Relaxed surfaces of Cu3Sb (P-3)

Miller indices refer to the conventional cell with roughly a = 4.4 Å, c = 11.9 Å. A slab's termination, or an adsorbate's site, needn't be the most stable one. Unless it was free, the lattice is the bulk crystal's, which may come from another functional.

A (0001) slab (9 Cu and 3 Sb atoms), relaxed in r2SCAN with the first 6 atoms held:
12
Lattice="4.3639 0 0 -2.182 3.7793 0 0 0 24.5088" pbc="T T F"
Cu 0.712 1.26 11.057
Cu -1.447 2.532 11.057
Cu 0.734 3.766 11.057
Cu 0 0 13.124
Cu 2.182 1.26 13.14
Cu 0 2.52 13.108
Sb 0 0 7.182
Sb 2.182 1.26 8.744
Cu 1.431 0.024 15.207
Cu 3.628 1.227 15.207
Cu 1.487 2.528 15.207
Sb 0 2.52 17.266
